Relaxed crystal structures

ZrSi2 (Cmcm), relaxed in PBEsol:
{"group": "Cmcm", "cell": {"a": 3.674, "b": 14.569, "c": 3.656}, "sites": [["Zr", "4c", 0, 0.1048, 0.25], ["Si", "4c", 0, 0.446, 0.25], ["Si", "4c", 0, 0.7498, 0.25]]}

Nb2BeSi (P21/m), relaxed in r2SCAN:
{"group": "P2_1/m", "cell": {"a": 4.995, "b": 3.51, "c": 6.906, "beta": 110.21}, "sites": [["Nb", "2e", 0.1953, 0.25, 0.4272], ["Nb", "2e", 0.2005, 0.25, 0.922], ["Be", "2e", 0.6482, 0.25, 0.2875], ["Si", "2e", 0.6366, 0.25, 0.783]]}

Nb2BeSi (Amm2), relaxed in r2SCAN:
{"group": "Amm2", "cell": {"a": 3.508, "b": 3.46, "c": 9.379}, "sites": [["Nb", "2a", 0, 0, 0.151], ["Nb", "2b", 0.5, 0, 0.8485], ["Si", "2a", 0, 0, 0.4352], ["Be", "2b", 0.5, 0, 0.5763]]}
